Relaxed structures: Cmcm YGe3(010) on Fm-3m CoSi2(110)

4 cells of YGe3(010) on 3 of CoSi2(110), with [001] along [1-10]; the film is strained by −0.4% and −3.4% in the plane and +1.3% along its normal. The learned potential PET-MAD placed the film on the substrate, for up to three pairs of terminations. DFT then relaxed up to 6 Å on each side of the interface, with the rest of the substrate held and the rest of the film rigid, and the same atoms of each slab alone.

The interface (21 Co, 48 Ge, 42 Si and 16 Y atoms), relaxed in r2SCAN+rVV10:
127
Lattice="3.7533 0 0 0 15.9238 0 0 0 46.08" pbc="T T F"
Co 3.749 0.003 6.752
Si 1.874 1.279 6.821
Si 1.873 4.032 6.816
Co 3.749 5.311 6.752
Si 1.874 6.587 6.821
Si 1.873 9.34 6.816
Co 3.749 10.619 6.752
Si 1.874 11.895 6.821
Si 1.873 14.648 6.816
Si 0 1.322 8.595
Co 1.876 2.656 8.621
Si 0 3.992 8.595
Si 0 6.63 8.595
Co 1.876 7.964 8.621
Si 0 9.3 8.595
Si 0 11.938 8.595
Co 1.876 13.272 8.621
Si 0 14.608 8.595
Co 3.751 0.001 10.462
Si 1.876 1.327 10.495
Si 1.876 3.986 10.497
Co 3.751 5.308 10.462
Si 1.876 6.635 10.495
Si 1.876 9.294 10.497
Co 3.751 10.616 10.462
Si 1.876 11.943 10.495
Si 1.876 14.602 10.497
Si 0 1.327 12.346
Co 1.877 2.654 12.346
Si 0 3.981 12.346
Si 0 6.635 12.346
Co 1.877 7.962 12.346
Si 0 9.289 12.346
Si 0 11.943 12.346
Co 1.877 13.27 12.346
Si 0 14.597 12.346
Si 1.877 1.297 14.206
Si 1.877 4 14.194
Co 0 5.308 14.224
Si 1.877 6.614 14.193
Si 1.877 9.314 14.21
Co 0 10.647 14.233
Co 0 15.888 14.234
Si 1.877 11.973 14.26
Si 1.877 14.563 14.263
Si 0.001 1.372 16.031
Co 1.877 2.675 16.034
Co 1.877 7.934 16.039
Si 0.001 9.235 16.028
Si 0.001 3.989 16.091
Si 0.001 6.616 16.099
Si 0.001 11.903 16.149
Si 0.001 14.627 16.148
Co 1.877 13.264 16.222
Si 1.877 3.989 17.922
Si 1.877 6.607 17.917
Si 1.877 11.773 17.933
Si 1.877 14.756 17.932
Co 0.001 0.156 17.957
Si 1.877 1.459 18.021
Co 0.001 5.295 17.979
Si 1.877 9.14 18.031
Co 0.001 10.446 17.957
Y 0.001 3.152 20.17
Y 0.001 7.382 20.183
Y 0.001 11.175 20.487
Y 0.001 15.277 20.481
Ge 1.877 5.266 21.096
Ge 1.877 13.227 21.279
Ge 1.877 1.318 21.45
Ge 1.878 9.213 21.459
Ge 0.001 5.262 22.729
Ge 0.001 13.226 22.927
Ge 0.001 1.325 23.043
Ge 0.001 9.202 23.052
Y 1.877 3.333 23.929
Y 1.877 7.191 23.93
Y 1.877 11.231 23.959
Y 1.877 15.221 23.957
Ge 1.878 1.282 26.198
Ge 1.878 5.263 26.198
Ge 1.878 9.244 26.198
Ge 1.878 13.225 26.198
Ge 0.001 3.273 26.254
Ge 0.001 7.254 26.254
Ge 0.001 11.235 26.254
Ge 0.001 15.216 26.254
Ge 1.878 1.283 28.671
Ge 0.002 3.272 28.727
Ge 1.878 5.263 28.671
Ge 0.002 7.253 28.727
Ge 1.878 9.244 28.671
Ge 0.002 11.234 28.727
Ge 1.878 13.225 28.671
Ge 0.002 15.214 28.727
Y 0 1.281 30.993
Y 0 5.262 30.993
Y 0 9.243 30.993
Y 0 13.224 30.993
Ge 1.877 3.271 31.989
Ge 1.877 7.252 31.989
Ge 1.877 11.233 31.989
Ge 1.877 15.214 31.989
Ge 0 3.271 33.594
Ge 0 7.252 33.594
Ge 0 11.233 33.594
Ge 0 15.214 33.594
Y 1.877 1.281 34.591
Y 1.877 5.262 34.591
Y 1.877 9.243 34.591
Y 1.877 13.224 34.591
Ge 0.003 1.287 36.931
Ge 1.873 3.27 36.87
Ge 0.003 5.268 36.931
Ge 1.873 7.251 36.87
Ge 0.003 9.249 36.931
Ge 1.873 11.232 36.87
Ge 0.003 13.23 36.931
Ge 1.873 15.213 36.87
Ge 0.002 1.278 39.418
Ge 1.883 3.27 39.376
Ge 0.002 5.259 39.418
Ge 1.883 7.251 39.376
Ge 0.002 9.24 39.418
Ge 1.883 11.232 39.376
Ge 0.002 13.221 39.418
Ge 1.883 15.213 39.376

The strained slab of Cmcm YGe3(010) alone (48 Ge and 16 Y atoms), relaxed in r2SCAN+rVV10:
64
Lattice="3.7533 0 0 0 15.9238 0 0 0 32" pbc="T T F"
Y 3.752 3.261 6.581
Y 3.752 7.242 6.581
Y 3.752 11.223 6.581
Y 3.752 15.204 6.581
Ge 1.875 1.272 7.229
Ge 1.875 5.252 7.229
Ge 1.875 9.233 7.229
Ge 1.875 13.214 7.229
Ge 0 1.271 8.905
Ge 0 5.252 8.905
Ge 0 9.233 8.905
Ge 0 13.214 8.905
Y 1.877 3.262 9.918
Y 1.877 7.243 9.918
Y 1.877 11.224 9.918
Y 1.877 15.205 9.918
Ge 1.878 1.271 12.155
Ge 0.001 3.263 12.211
Ge 1.878 5.252 12.155
Ge 0.001 7.244 12.211
Ge 1.878 9.233 12.155
Ge 0.001 11.225 12.211
Ge 1.878 13.214 12.155
Ge 0.001 15.206 12.211
Ge 1.878 1.272 14.628
Ge 1.878 5.253 14.628
Ge 1.878 9.234 14.628
Ge 1.878 13.215 14.628
Ge 0.002 3.261 14.684
Ge 0.002 7.242 14.684
Ge 0.002 11.223 14.684
Ge 0.002 15.204 14.684
Y 0 1.27 16.95
Y 0 5.251 16.95
Y 0 9.232 16.95
Y 0 13.213 16.95
Ge 1.877 3.261 17.947
Ge 1.877 7.242 17.947
Ge 1.877 11.223 17.947
Ge 1.877 15.204 17.947
Ge 0.001 3.261 19.552
Ge 0.001 7.242 19.552
Ge 0.001 11.223 19.552
Ge 0.001 15.204 19.552
Y 1.877 1.27 20.549
Y 1.877 5.251 20.549
Y 1.877 9.232 20.549
Y 1.877 13.213 20.549
Ge 1.873 3.26 22.827
Ge 1.873 7.241 22.827
Ge 1.873 11.222 22.827
Ge 1.873 15.203 22.827
Ge 0.003 1.276 22.889
Ge 0.003 5.257 22.889
Ge 0.003 9.238 22.889
Ge 0.003 13.219 22.889
Ge 1.883 3.259 25.334
Ge 1.883 7.24 25.334
Ge 1.883 11.221 25.334
Ge 1.883 15.202 25.334
Ge 0.002 1.267 25.375
Ge 0.002 5.248 25.375
Ge 0.002 9.229 25.375
Ge 0.002 13.21 25.375

The interface (21 Co, 48 Ge, 42 Si and 16 Y atoms), relaxed in r2SCAN+rVV10:
127
Lattice="3.7533 0 0 0 15.9238 0 0 0 46.08" pbc="T T F"
Co 3.749 0.003 6.875
Si 1.874 1.279 6.944
Si 1.873 4.032 6.939
Co 3.749 5.311 6.875
Si 1.874 6.587 6.944
Si 1.873 9.34 6.939
Co 3.749 10.619 6.875
Si 1.874 11.895 6.944
Si 1.873 14.648 6.939
Si 0 1.322 8.718
Co 1.876 2.656 8.745
Si 0 3.992 8.718
Si 0 6.63 8.718
Co 1.876 7.964 8.745
Si 0 9.3 8.718
Si 0 11.938 8.718
Co 1.876 13.272 8.745
Si 0 14.608 8.718
Co 3.751 0.001 10.586
Si 1.876 1.327 10.619
Si 1.876 3.986 10.62
Co 3.751 5.308 10.586
Si 1.876 6.635 10.619
Si 1.876 9.294 10.62
Co 3.751 10.616 10.586
Si 1.876 11.943 10.619
Si 1.876 14.602 10.62
Si 0 1.327 12.469
Co 1.877 2.654 12.469
Si 0 3.981 12.469
Si 0 6.635 12.469
Co 1.877 7.962 12.469
Si 0 9.289 12.469
Si 0 11.943 12.469
Co 1.877 13.27 12.469
Si 0 14.597 12.469
Co 0.007 0.009 14.35
Si 1.882 1.336 14.346
Si 1.878 3.981 14.328
Si 1.878 6.634 14.328
Si 1.882 9.279 14.347
Co 0.007 10.607 14.35
Si 1.886 11.936 14.344
Si 1.886 14.603 14.345
Co 0.003 5.307 14.37
Si 0.006 1.317 16.204
Si 3.753 4.016 16.228
Si 3.753 6.598 16.228
Si 0.006 9.296 16.204
Si 0.023 11.929 16.2
Co 1.886 13.269 16.248
Si 0.023 14.609 16.2
Co 1.886 2.691 16.26
Co 1.886 7.922 16.26
Si 1.917 1.263 17.952
Si 1.815 4.016 18.013
Si 1.815 6.597 18.013
Si 1.918 9.351 17.951
Si 1.939 11.948 18.04
Si 1.938 14.589 18.039
Co 0.062 10.632 18.128
Co 0.061 15.905 18.129
Co 3.644 5.306 18.33
Ge 0.728 3.391 20.126
Ge 0.727 7.219 20.127
Ge 2.879 1.368 20.168
Ge 2.877 9.24 20.168
Ge 0.559 11.429 20.283
Ge 2.473 13.265 20.334
Ge 0.558 15.1 20.281
Ge 2.807 5.304 20.539
Y 2.536 3.311 22.622
Y 2.536 7.296 22.623
Y 2.482 11.262 22.633
Y 2.481 15.269 22.633
Ge 0.634 1.331 23.605
Ge 0.646 5.303 23.6
Ge 0.634 9.276 23.605
Ge 0.619 13.266 23.593
Ge 2.511 1.323 25.206
Ge 2.511 5.303 25.206
Ge 2.511 9.284 25.206
Ge 2.511 13.265 25.206
Y 0.635 3.313 26.203
Y 0.635 7.294 26.203
Y 0.635 11.275 26.203
Y 0.635 15.256 26.203
Ge 0.636 1.323 28.469
Ge 2.512 3.315 28.524
Ge 0.636 5.304 28.469
Ge 2.512 7.296 28.524
Ge 0.636 9.285 28.469
Ge 2.512 11.277 28.524
Ge 0.636 13.266 28.469
Ge 2.512 15.258 28.524
Ge 0.636 1.324 30.942
Ge 0.636 5.305 30.942
Ge 0.636 9.286 30.942
Ge 0.636 13.267 30.942
Ge 2.513 3.313 30.997
Ge 2.513 7.294 30.997
Ge 2.513 11.275 30.997
Ge 2.513 15.256 30.997
Y 2.511 1.323 33.264
Y 2.511 5.304 33.264
Y 2.511 9.285 33.264
Y 2.511 13.265 33.264
Ge 0.634 3.313 34.26
Ge 0.634 7.294 34.26
Ge 0.634 11.275 34.26
Ge 0.634 15.256 34.26
Ge 2.511 3.308 35.866
Ge 2.511 7.289 35.866
Ge 2.511 11.27 35.866
Ge 2.511 15.251 35.866
Y 0.634 1.319 36.803
Y 0.634 5.3 36.803
Y 0.634 9.281 36.803
Y 0.634 13.262 36.803
Ge 2.514 1.318 39.317
Ge 0.655 3.315 39.276
Ge 2.514 5.299 39.317
Ge 0.655 7.296 39.276
Ge 2.514 9.28 39.317
Ge 0.655 11.277 39.276
Ge 2.514 13.26 39.317
Ge 0.655 15.258 39.276

The strained slab of Cmcm YGe3(010) alone (48 Ge and 16 Y atoms), relaxed in r2SCAN+rVV10:
64
Lattice="3.7533 0 0 0 15.9238 0 0 0 33.6" pbc="T T F"
Ge 0.683 15.609 6.939
Ge 0.684 10.919 6.974
Ge 2.566 5.325 7.169
Ge 0.668 3.327 7.433
Ge 0.696 7.23 7.44
Ge 2.562 1.329 7.64
Ge 2.558 9.292 7.643
Ge 0.682 13.267 8.155
Y 2.56 11.287 9.816
Y 2.559 15.247 9.807
Y 2.556 3.315 9.926
Y 2.563 7.294 9.926
Ge 0.682 1.302 10.832
Ge 0.684 9.306 10.831
Ge 0.683 5.306 10.864
Ge 0.683 13.269 10.863
Ge 2.559 1.322 12.452
Ge 2.559 5.303 12.452
Ge 2.559 9.284 12.452
Ge 2.559 13.265 12.452
Y 0.683 3.312 13.449
Y 0.683 7.293 13.449
Y 0.683 11.274 13.449
Y 0.683 15.255 13.449
Ge 0.684 1.323 15.715
Ge 0.684 5.303 15.715
Ge 0.684 9.284 15.715
Ge 0.684 13.265 15.715
Ge 2.56 3.314 15.771
Ge 2.56 7.295 15.771
Ge 2.56 11.276 15.771
Ge 2.56 15.257 15.771
Ge 0.684 1.323 18.188
Ge 2.561 3.312 18.244
Ge 0.684 5.304 18.188
Ge 2.561 7.293 18.244
Ge 0.684 9.285 18.188
Ge 2.561 11.274 18.244
Ge 0.684 13.266 18.188
Ge 2.561 15.255 18.244
Y 2.559 1.322 20.51
Y 2.559 5.303 20.51
Y 2.559 9.284 20.51
Y 2.559 13.265 20.51
Ge 0.682 3.312 21.507
Ge 0.682 7.293 21.507
Ge 0.682 11.274 21.507
Ge 0.682 15.255 21.507
Ge 2.559 3.308 23.112
Ge 2.559 7.289 23.112
Ge 2.559 11.27 23.112
Ge 2.559 15.251 23.112
Y 0.682 1.318 24.049
Y 0.682 5.299 24.049
Y 0.682 9.28 24.049
Y 0.682 13.261 24.049
Ge 0.702 3.315 26.523
Ge 0.702 7.296 26.523
Ge 0.702 11.277 26.523
Ge 0.702 15.257 26.523
Ge 2.561 1.317 26.563
Ge 2.561 5.298 26.563
Ge 2.561 9.279 26.563
Ge 2.561 13.26 26.563

The interface (21 Co, 48 Ge, 42 Si and 16 Y atoms), relaxed in r2SCAN+rVV10:
127
Lattice="3.7533 0 0 0 15.9238 0 0 0 46.08" pbc="T T F"
Co 3.749 0.003 7.006
Co 3.749 5.311 7.006
Co 3.749 10.619 7.006
Si 1.874 1.279 7.075
Si 1.873 4.032 7.07
Si 1.874 6.587 7.075
Si 1.873 9.34 7.07
Si 1.874 11.895 7.075
Si 1.873 14.648 7.07
Si 0 1.322 8.849
Si 0 3.992 8.849
Si 0 6.63 8.849
Si 0 9.3 8.849
Si 0 11.938 8.849
Si 0 14.608 8.849
Co 1.876 2.656 8.875
Co 1.876 7.964 8.875
Co 1.876 13.272 8.875
Co 3.751 0.001 10.716
Si 1.876 1.327 10.749
Co 3.751 5.308 10.716
Si 1.876 6.635 10.749
Co 3.751 10.616 10.716
Si 1.876 11.943 10.749
Si 1.876 3.986 10.751
Si 1.876 9.294 10.751
Si 1.876 14.602 10.751
Si 0 1.327 12.6
Co 1.877 2.654 12.6
Si 0 3.981 12.6
Si 0 6.635 12.6
Co 1.877 7.962 12.6
Si 0 9.289 12.6
Si 0 11.943 12.6
Co 1.877 13.27 12.6
Si 0 14.597 12.6
Si 1.881 1.314 14.454
Si 1.876 3.99 14.453
Co 3.751 5.316 14.482
Si 1.872 6.637 14.469
Si 1.875 9.286 14.474
Co 0 10.615 14.504
Si 1.878 11.947 14.475
Si 1.883 14.585 14.478
Co 0.005 15.909 14.485
Si 0.001 1.319 16.307
Si 0.011 3.99 16.31
Si 3.737 6.598 16.349
Si 3.74 9.298 16.348
Co 1.883 2.655 16.353
Co 1.872 7.951 16.413
Si 0.005 11.921 16.352
Co 1.878 13.265 16.428
Si 0.014 14.627 16.357
Si 1.908 1.292 18.078
Si 1.862 4.014 18.084
Si 1.832 6.558 18.145
Si 1.849 9.304 18.147
Si 1.872 11.877 18.132
Si 1.925 14.674 18.149
Co 0.07 0.062 18.296
Co 3.699 5.261 18.306
Co 3.732 10.591 18.372
Ge 3.007 1.715 20.189
Ge 0.732 3.624 20.18
Ge 0.529 11.939 20.296
Ge 3.261 6.006 20.448
Ge 3.29 9.39 20.355
Ge 2.537 13.629 20.504
Ge 0.61 15.378 20.505
Ge 1.313 7.716 20.609
Ge 2.779 1.539 22.727
Ge 1.093 3.74 22.713
Ge 2.855 9.822 22.809
Ge 0.979 11.631 22.812
Ge 2.894 5.564 22.868
Ge 2.735 13.649 22.972
Ge 0.947 15.635 22.982
Ge 1.246 7.69 23.082
Y 0.91 1.703 25.18
Y 0.91 5.684 25.18
Y 0.91 9.665 25.18
Y 0.91 13.646 25.18
Ge 2.787 3.693 26.177
Ge 2.787 7.674 26.177
Ge 2.787 11.655 26.177
Ge 2.787 15.636 26.177
Ge 0.91 3.693 27.782
Ge 0.91 7.674 27.782
Ge 0.91 11.655 27.782
Ge 0.91 15.636 27.782
Y 2.787 1.703 28.779
Y 2.787 5.684 28.779
Y 2.787 9.665 28.779
Y 2.787 13.646 28.779
Ge 2.788 3.694 31.045
Ge 2.788 7.675 31.045
Ge 2.788 11.656 31.045
Ge 2.788 15.637 31.045
Ge 0.91 1.705 31.1
Ge 0.91 5.685 31.1
Ge 0.91 9.666 31.1
Ge 0.91 13.647 31.1
Ge 2.788 3.695 33.517
Ge 2.788 7.676 33.517
Ge 2.788 11.657 33.517
Ge 2.788 15.638 33.517
Ge 0.912 1.703 33.573
Ge 0.912 5.684 33.573
Ge 0.912 9.665 33.573
Ge 0.912 13.646 33.573
Y 0.91 3.692 35.812
Y 0.91 7.672 35.812
Y 0.91 11.653 35.812
Y 0.91 15.634 35.812
Ge 2.787 1.703 36.827
Ge 2.787 5.684 36.827
Ge 2.787 9.664 36.827
Ge 2.787 13.645 36.827
Ge 0.908 1.704 38.528
Ge 0.908 5.684 38.528
Ge 0.908 9.665 38.528
Ge 0.908 13.646 38.528
Y 2.784 3.696 39.104
Y 2.784 7.677 39.104
Y 2.784 11.658 39.104
Y 2.784 15.639 39.104

The strained slab of Cmcm YGe3(010) alone (48 Ge and 16 Y atoms), relaxed in r2SCAN+rVV10:
64
Lattice="3.7533 0 0 0 15.9238 0 0 0 32" pbc="T T F"
Ge 2.783 1.698 6.596
Ge 0.905 3.689 6.615
Ge 2.783 5.679 6.596
Ge 0.905 7.671 6.615
Ge 2.783 9.661 6.596
Ge 0.905 11.651 6.615
Ge 2.782 13.642 6.596
Ge 0.905 15.631 6.615
Ge 2.781 1.699 9.098
Ge 0.905 3.69 9.138
Ge 2.781 5.68 9.098
Ge 0.905 7.671 9.138
Ge 2.781 9.661 9.099
Ge 0.905 11.652 9.138
Ge 2.781 13.641 9.098
Ge 0.905 15.633 9.138
Y 0.905 1.699 11.45
Y 0.905 5.68 11.45
Y 0.905 9.661 11.45
Y 0.905 13.642 11.45
Ge 2.781 3.689 12.447
Ge 2.781 7.67 12.447
Ge 2.781 11.651 12.447
Ge 2.781 15.632 12.447
Ge 0.905 3.689 14.052
Ge 0.905 7.67 14.052
Ge 0.905 11.651 14.052
Ge 0.905 15.632 14.052
Y 2.782 1.699 15.049
Y 2.782 5.68 15.049
Y 2.782 9.661 15.049
Y 2.782 13.642 15.049
Ge 2.783 3.69 17.315
Ge 2.783 7.671 17.315
Ge 2.783 11.652 17.315
Ge 2.783 15.633 17.315
Ge 0.905 1.701 17.37
Ge 0.905 5.682 17.37
Ge 0.905 9.663 17.37
Ge 0.905 13.644 17.37
Ge 0.907 1.699 19.843
Ge 2.783 3.691 19.788
Ge 0.907 5.68 19.843
Ge 2.783 7.672 19.788
Ge 0.907 9.661 19.843
Ge 2.783 11.653 19.788
Ge 0.907 13.642 19.843
Ge 2.783 15.634 19.788
Y 0.905 3.688 22.082
Y 0.905 7.669 22.082
Y 0.905 11.65 22.082
Y 0.905 15.631 22.082
Ge 2.782 1.699 23.097
Ge 2.782 5.68 23.097
Ge 2.782 9.661 23.097
Ge 2.782 13.642 23.097
Ge 0.903 1.7 24.798
Ge 0.903 5.681 24.798
Ge 0.903 9.662 24.798
Ge 0.903 13.643 24.798
Y 2.779 3.693 25.374
Y 2.779 7.674 25.374
Y 2.779 11.655 25.374
Y 2.779 15.636 25.374
